Relaxed point defects in Ti5N2 (C2/c)

Each is one defect in a periodic cell, named by the atoms that it adds and removes. Nearby atoms may have rearranged, and its site needn't be the most stable one. Unless it was free, the lattice is the bulk crystal's, which may come from another functional.

One interstitial Cu atom (CuN20Ti50), relaxed in r2SCAN with the lattice free:
71
Lattice="-6.6312 -7.5542 -0.058 7.9984 -2.5196 -5.5188 5.2664 -7.5541 5.6298" pbc="T T T"
N 5.705 -6.267 -4.443
Ti 1.034 -9.715 -4.183
N 2.951 -8.849 -3.861
Ti 4.811 -7.896 -3.511
Ti 4.745 -2.848 -3.487
Ti 2.079 -12.208 -2.873
Ti 2.066 -7.281 -2.851
Ti -0.692 -7.836 -2.773
Ti 5.942 -10.411 -2.679
Ti 5.901 -5.311 -2.598
Ti 3.243 -9.737 -2.015
Ti 9.859 -7.23 -1.957
Ti 3.186 -4.729 -1.996
N -1.595 -6.27 -1.759
N 5.07 -13.828 -1.656
N 5.091 -8.809 -1.668
N 5.04 -3.748 -1.645
Ti 6.98 -12.959 -1.352
Ti 0.322 -10.415 -1.373
Ti 6.993 -7.976 -1.375
Ti 0.316 -5.457 -1.363
N 2.244 -11.288 -1.072
N 2.216 -1.224 -1.099
N 8.898 -8.8 -0.986
N 2.227 -6.301 -1.049
Ti -2.623 -9.812 -0.799
Ti -2.553 -4.732 -0.757
Ti 4.089 -12.276 -0.718
Ti 4.088 -7.241 -0.718
Ti 10.749 -9.764 -0.635
Ti 1.363 -12.893 -0.118
Ti 1.375 -7.907 -0.065
Ti -1.499 -7.496 -0.15
Ti 1.376 -2.804 -0.116
Ti 8.008 -15.412 -0.014
Ti 8.008 -10.379 0.031
Ti 5.263 -14.83 0.121
Ti 5.267 -9.804 0.128
Ti -1.401 -2.155 0.098
Ti 5.221 -4.759 0.15
Ti -4.106 -7.898 0.699
Ti 9.16 -12.931 0.831
Ti 2.57 -10.443 0.766
Ti 9.182 -7.897 0.826
Ti 2.488 -5.39 0.794
N 4.389 -16.417 1.126
N 4.4 -11.389 1.131
N -2.272 -8.931 1.053
N 4.358 -6.352 1.129
Ti -0.338 -9.765 1.389
Ti 6.278 -7.217 1.431
Cu -0.325 -6.424 1.375
Ti -0.357 -4.259 1.418
Ti 6.275 -12.276 1.463
N 1.542 -13.897 1.671
N 1.594 -8.944 1.727
N 1.583 -3.751 1.728
N 8.175 -11.4 1.789
Ti 3.376 -12.93 2.048
Ti -3.233 -10.431 2.017
Ti 3.431 -7.935 2.073
Ti 0.674 -12.334 2.702
Ti 7.301 -9.802 2.752
Ti 4.592 -10.403 2.944
Ti 0.818 -7.499 2.923
Ti 4.555 -5.351 2.913
Ti 1.831 -14.812 3.508
Ti 1.925 -9.84 3.568
N 3.727 -8.798 3.917
Ti 5.607 -7.903 4.222
N 0.877 -11.327 4.501
